Relaxed surfaces of Li13Zn11N12 (Pmm2)

Miller indices refer to the conventional cell with roughly a = 3.4 Å, b = 10.3 Å, c = 9.7 Å. A slab's termination, or an adsorbate's site, needn't be the most stable one. Unless it was free, the lattice is the bulk crystal's, which may come from another functional.

A (102) slab (52 Li, 48 N and 44 Zn atoms), relaxed in r2SCAN with the first 72 atoms held:
144
Lattice="10.3043 0 0 0 11.8869 0 0 0 23.9205" pbc="T T F"
Li 3.416 7.938 9.85
Li 6.888 7.938 9.85
Li 0 7.966 9.83
Li 0 1.888 9.925
Li 3.436 1.992 9.852
Li 6.868 1.992 9.852
Li 1.72 4.952 9.86
Li 5.152 4.965 9.851
Li 8.585 4.952 9.86
Li 1.571 10.905 9.854
Li 5.152 10.903 9.855
Li 8.734 10.905 9.854
N 1.744 1.019 10.538
N 8.56 1.019 10.538
N 3.451 3.979 10.547
N 6.853 3.979 10.547
N 5.152 0.995 10.556
N 0 3.961 10.56
N 1.727 6.916 10.571
N 5.152 6.945 10.551
N 8.578 6.916 10.571
N 0 9.856 10.594
N 3.429 9.904 10.56
N 6.875 9.904 10.56
Zn 3.38 0.016 11.247
Zn 6.924 0.016 11.247
Zn 5.152 8.929 11.248
Zn 1.726 2.96 11.266
Zn 5.152 2.971 11.258
Zn 8.578 2.96 11.266
Zn 0 5.926 11.27
Zn 3.437 5.951 11.253
Zn 6.868 5.951 11.253
Zn 1.677 8.926 11.25
Zn 8.628 8.926 11.25
Li 0 11.841 11.29
Li 0 9.943 12.63
Li 3.416 9.915 12.65
Li 6.888 9.915 12.65
Li 1.571 0.994 12.654
Li 5.152 0.992 12.655
Li 8.734 0.994 12.654
Li 0 3.865 12.725
Li 3.436 3.968 12.652
Li 6.868 3.968 12.652
Li 1.72 6.929 12.66
Li 5.152 6.942 12.651
Li 8.585 6.929 12.66
N 1.744 2.996 13.338
N 8.56 2.996 13.338
N 3.451 5.955 13.347
N 6.853 5.955 13.347
N 5.152 2.972 13.356
N 0 5.937 13.36
N 1.727 8.893 13.371
N 5.152 8.921 13.351
N 8.578 8.893 13.371
N 0 11.832 13.394
N 3.429 11.881 13.36
N 6.875 11.881 13.36
Zn 3.38 1.992 14.047
Zn 6.924 1.992 14.047
Zn 5.152 10.906 14.048
Li 0 1.931 14.09
Zn 1.726 4.936 14.066
Zn 5.152 4.948 14.058
Zn 8.578 4.936 14.066
Zn 0 7.903 14.07
Zn 3.437 7.927 14.053
Zn 6.868 7.927 14.053
Zn 1.677 10.903 14.05
Zn 8.628 10.903 14.05
Li 3.427 0.017 6.916
Li 6.878 0.017 6.916
Li 1.707 2.955 6.936
Li 5.152 2.987 6.918
Li 8.597 2.955 6.936
Li 0 5.901 6.927
Li 3.433 5.967 6.934
Li 6.871 5.967 6.934
Li 1.61 8.979 6.993
Li 5.152 8.954 6.963
Li 8.695 8.979 6.993
Li 0 11.768 7.018
N 0 1.979 7.789
N 3.449 2.001 7.759
N 6.856 2.001 7.759
N 1.718 4.937 7.778
N 8.586 4.937 7.778
N 5.152 4.972 7.763
N 0 7.859 7.752
N 3.43 7.933 7.788
N 6.874 7.933 7.788
N 1.753 10.931 7.761
N 5.152 10.906 7.784
N 8.552 10.931 7.761
Zn 1.727 0.982 8.425
Zn 5.152 0.997 8.402
Zn 8.577 0.982 8.425
Zn 0 3.93 8.442
Zn 3.438 3.971 8.398
Zn 6.866 3.971 8.398
Zn 1.695 6.935 8.39
Zn 8.609 6.935 8.39
Zn 5.152 6.954 8.409
Zn 3.396 9.94 8.416
Zn 6.909 9.94 8.416
Li 0 9.874 8.497
Li 3.404 0.007 15.445
Li 6.9 0.007 15.445
Li 0 0.072 15.415
Li 5.152 2.934 15.424
Li 3.434 5.935 15.429
Li 6.87 5.935 15.429
Li 5.152 8.918 15.447
Li 1.476 3.024 15.463
Li 8.828 3.024 15.463
Li 0 5.719 15.524
Li 1.714 8.925 15.45
Li 8.59 8.925 15.45
N 5.152 4.934 16.228
N 1.753 4.969 16.213
N 8.551 4.969 16.213
N 0 1.937 16.316
N 3.446 1.95 16.266
N 6.858 1.95 16.266
N 0 7.942 16.268
N 3.446 7.925 16.257
N 6.859 7.925 16.257
N 1.736 10.882 16.294
N 5.152 10.88 16.269
N 8.568 10.882 16.294
Zn 3.392 3.933 16.689
Zn 6.913 3.933 16.689
Zn 1.704 6.906 16.715
Zn 5.152 6.907 16.745
Zn 8.6 6.906 16.715
Zn 1.683 1.018 16.775
Zn 5.152 0.973 16.769
Zn 8.621 1.018 16.775
Zn 0 9.943 16.765
Zn 3.434 9.901 16.774
Zn 6.871 9.901 16.774
Li 0 3.915 17.088

A (032) slab (52 Li, 48 N and 44 Zn atoms), relaxed in r2SCAN with the first 72 atoms held:
144
Lattice="3.4275 0 0 0 35.6857 0 0 0 24.0459" pbc="T T F"
Zn 0 25.79 9.834
Zn 1.714 28.76 9.849
Zn 0 1.936 9.924
Zn 1.714 4.944 9.88
Zn 0 7.923 9.886
Zn 1.714 10.912 9.906
Li 0 13.924 9.922
Zn 1.714 16.818 9.915
Zn 0 19.82 9.883
Zn 1.714 22.801 9.89
Zn 0 31.739 9.902
Zn 1.714 34.712 9.891
N 0 35.674 10.55
N 1.714 2.974 10.597
N 0 5.939 10.584
N 1.714 8.898 10.593
N 0 11.853 10.593
N 1.714 14.921 10.627
N 0 17.868 10.597
N 1.714 20.811 10.567
N 0 23.788 10.589
N 1.714 26.771 10.588
N 0 29.753 10.612
N 1.714 32.715 10.593
Li 1.714 12.966 11.168
Li 0 3.943 11.299
Li 1.714 6.929 11.285
Li 0 9.904 11.287
Li 0 15.822 11.264
Li 1.714 18.839 11.292
Li 0 21.801 11.285
Li 1.714 24.778 11.289
Li 0 27.755 11.268
Li 1.714 30.732 11.296
Li 1.714 0.901 11.408
Li 0 33.798 11.359
Zn 0 11.911 12.638
Li 0 0.046 12.726
Zn 1.714 2.939 12.72
Zn 0 5.941 12.687
Zn 1.714 8.922 12.695
Zn 1.714 14.882 12.653
Zn 0 17.86 12.706
Zn 1.714 20.834 12.695
Zn 0 23.743 12.728
Zn 1.714 26.75 12.684
Zn 0 29.73 12.69
Zn 1.714 32.719 12.71
N 1.714 1.042 13.431
N 0 3.989 13.401
N 1.714 6.933 13.371
N 0 9.909 13.393
N 1.714 12.892 13.392
N 0 15.874 13.416
N 1.714 18.836 13.397
N 0 21.795 13.354
N 1.714 24.781 13.402
N 0 27.746 13.388
N 1.714 30.704 13.397
N 0 33.66 13.397
Li 1.714 34.773 13.972
Li 0 1.943 14.068
Li 1.714 4.96 14.097
Li 0 7.922 14.089
Li 1.714 10.899 14.093
Li 0 13.876 14.073
Li 1.714 16.853 14.1
Li 0 25.75 14.103
Li 1.714 28.736 14.089
Li 0 31.711 14.091
Li 0 19.92 14.163
Li 1.714 22.708 14.212
Li 0 27.848 7
Zn 1.714 0.996 7.139
Zn 1.714 12.916 7.129
Zn 0 3.965 7.17
Zn 1.714 6.967 7.175
Zn 0 9.985 7.195
Zn 0 15.803 7.214
Zn 1.714 18.801 7.185
Zn 0 21.8 7.181
Zn 1.714 24.812 7.231
Zn 0 33.704 7.152
Zn 1.714 30.696 7.272
N 0 2.008 7.644
N 0 13.849 7.614
N 1.714 34.735 7.627
N 1.714 4.976 7.666
N 0 7.945 7.678
N 1.714 10.909 7.669
N 1.714 16.832 7.687
N 0 19.795 7.671
N 1.714 22.746 7.69
N 0 25.705 7.721
N 0 31.793 7.711
N 1.714 28.812 7.773
Li 1.714 26.91 8.317
Li 1.714 2.944 8.514
Li 0 5.95 8.492
Li 1.714 8.951 8.5
Li 0 17.808 8.52
Li 1.714 20.807 8.492
Li 0 23.786 8.494
Li 0 29.596 8.466
Li 1.714 32.719 8.499
Li 0 35.675 8.474
Li 0 12.024 8.577
Li 1.714 14.781 8.635
Zn 1.714 0.999 15.488
Zn 0 3.943 15.55
Zn 0 9.91 15.548
Zn 1.714 12.885 15.53
Zn 0 15.851 15.542
Li 0 21.829 15.535
Zn 0 27.759 15.539
Zn 1.714 30.736 15.542
Zn 0 33.728 15.465
Zn 1.714 6.933 15.562
Zn 1.714 18.832 15.587
Zn 1.714 24.745 15.598
N 1.714 34.7 16.149
N 0 1.986 16.201
N 1.714 4.95 16.179
N 0 7.923 16.175
N 1.714 10.9 16.18
N 0 13.871 16.181
N 1.714 16.827 16.189
N 0 19.752 16.199
N 1.714 22.86 16.243
N 0 25.799 16.178
N 1.714 28.748 16.177
N 0 31.721 16.173
Li 1.714 20.906 16.938
Li 0 0.002 16.984
Li 1.714 2.947 17.03
Li 0 5.923 17.012
Li 1.714 8.919 17.011
Li 0 11.893 17.008
Li 1.714 14.846 17.02
Li 1.714 26.768 17.024
Li 0 29.741 17.015
Li 1.714 32.749 16.98
Li 0 17.826 17.051
Li 0 23.709 17.058

A (021) slab (39 Li, 36 N and 33 Zn atoms), relaxed in r2SCAN with the first 47 atoms held:
108
Lattice="3.4275 0 0 0 21.9864 0 0 0 28.4271" pbc="T T F"
N 1.714 17.136 11.358
Li 1.714 21.244 11.409
Zn 0 10.146 11.581
N 0 14.2 11.726
Zn 1.714 7.256 11.92
Li 0 18.223 11.917
N 1.714 11.261 12.117
Zn 0 4.308 12.31
Li 1.714 15.272 12.295
N 0 8.294 12.451
Zn 1.714 1.347 12.637
Li 0 12.312 12.69
N 1.714 5.364 12.871
Zn 0 20.385 13.001
Li 1.714 9.308 13.185
N 0 2.428 13.268
Zn 1.714 17.428 13.438
Li 0 6.537 13.493
N 1.714 21.454 13.624
Li 1.714 3.487 13.821
Zn 0 14.471 13.811
N 0 18.496 14.005
Li 0 0.531 14.173
Zn 1.714 11.497 14.226
N 1.714 15.541 14.363
Li 0 8.628 14.602
Li 1.714 19.567 14.574
N 0 12.625 14.768
Li 0 16.614 14.949
Zn 1.714 5.638 14.97
N 1.714 9.706 15.174
Zn 0 2.671 15.332
Li 1.714 13.677 15.334
N 0 6.659 15.532
Li 0 10.681 15.691
Zn 1.714 21.701 15.706
N 1.714 3.728 15.909
Li 1.714 7.836 15.96
Zn 0 18.724 16.133
N 0 0.792 16.277
Li 0 4.815 16.469
Zn 1.714 15.834 16.471
N 1.714 19.839 16.668
Li 1.714 1.864 16.846
Zn 0 12.886 16.861
N 0 16.872 17.002
Zn 1.714 9.925 17.188
Zn 0 1.43 7.16
Zn 1.714 20.592 7.393
N 1.714 2.444 7.534
Li 0 3.652 7.719
N 0 21.521 7.758
Zn 0 17.744 7.886
Zn 1.714 14.776 8.259
N 1.714 18.684 8.25
Zn 0 11.829 8.614
N 0 15.785 8.643
Li 1.714 0.643 8.656
Zn 1.714 8.892 8.962
N 1.714 12.865 8.998
Li 0 19.951 8.957
N 0 9.947 9.339
Li 1.714 16.912 9.304
Zn 0 5.966 9.414
Zn 1.714 2.883 9.518
N 1.714 7.037 9.71
Li 0 13.949 9.69
Li 0 0.066 10.144
N 0 4.1 10.087
Li 1.714 11.004 10.065
Li 0 8.074 10.408
Zn 1.714 19.061 10.455
N 1.714 1.118 10.606
Li 1.714 4.973 10.765
Zn 0 16.097 10.835
N 0 20.051 10.951
Li 0 2.126 11.097
Zn 1.714 13.128 11.235
Li 0 20.885 17.27
N 1.714 13.951 17.391
Zn 0 6.922 17.617
Li 1.714 17.925 17.737
N 0 11.016 17.785
Zn 1.714 3.989 18.013
Li 0 15.097 18.045
N 1.714 8.019 18.259
Zn 0 1.075 18.407
Li 1.714 12.111 18.375
N 0 5.047 18.541
Li 0 9.132 18.683
N 1.714 2.121 18.916
Zn 1.714 20.099 18.869
Li 0 17.186 19.142
Li 1.714 6.049 19.243
N 0 21.205 19.302
Li 0 3.224 19.618
Zn 1.714 14.271 19.59
N 1.714 18.312 19.733
Zn 0 11.35 19.895
Li 1.714 0.3 20.016
N 0 15.261 20.073
Zn 1.714 8.716 20.244
N 1.714 12.391 20.441
Li 0 19.241 20.438
Li 1.714 16.49 20.666
N 0 9.521 20.772
Li 0 13.489 21.164
Li 1.714 10.662 21.608

A (011) slab (26 Li, 24 N and 22 Zn atoms), relaxed in r2SCAN with the first 29 atoms held:
72
Lattice="3.4275 0 0 0 14.1592 0 0 0 28.0962" pbc="T T F"
Li 0 12.574 11.245
N 1.714 3.33 11.461
Zn 0 8.322 11.744
Li 1.714 1.138 11.845
N 0 6.239 12.035
Li 0 4.141 12.341
Zn 1.714 11.248 12.355
N 1.714 9.137 12.63
Li 1.714 7.071 12.918
Li 0 0.038 12.968
N 0 12.034 13.215
Zn 1.714 2.876 13.534
Li 0 9.987 13.51
N 1.714 0.876 13.856
Li 1.714 13.011 13.999
Zn 0 5.825 14.097
N 0 3.77 14.41
Li 0 1.632 14.659
Zn 1.714 8.745 14.695
N 1.714 6.661 14.964
Zn 0 11.686 15.231
Li 1.714 4.584 15.284
N 0 9.575 15.574
Zn 1.714 0.436 15.834
Li 0 7.489 15.864
N 1.714 12.498 16.165
Zn 0 3.344 16.476
Li 1.714 10.406 16.457
N 0 1.257 16.779
Li 1.714 11.392 6.555
N 0 11.324 7.254
Zn 0 13.273 7.32
Zn 1.714 2.1 7.667
Li 0 9.522 7.724
N 1.714 0.134 7.814
Zn 0 4.921 8.34
N 0 2.953 8.389
Li 0 0.924 8.795
Zn 1.714 7.742 8.973
N 1.714 5.745 9.063
Zn 0 11.397 9.204
Li 1.714 3.677 9.442
N 0 8.599 9.516
Zn 1.714 13.745 9.9
Li 0 6.568 10.037
N 1.714 11.728 10.309
Li 1.714 9.746 10.359
Zn 0 2.416 10.685
N 0 0.435 10.779
Zn 1.714 5.369 11.228
Li 0 13.351 17.026
Zn 1.714 6.312 17.151
N 1.714 4.156 17.322
Li 1.714 2.061 17.653
Zn 0 9.023 17.705
N 0 7.03 17.83
Zn 1.714 12.161 18.233
Li 0 4.993 18.271
N 1.714 10.045 18.538
Zn 0 0.814 18.858
N 0 12.93 19.093
Zn 1.714 3.683 19.455
Li 0 10.948 19.475
N 1.714 1.625 19.685
Li 0 6.633 19.855
Zn 1.714 8.714 19.879
Li 1.714 13.721 20.126
N 0 4.451 20.229
Li 0 2.437 20.721
Li 1.714 5.392 21.147
N 1.714 7.369 21.083
Li 0 7.71 21.92
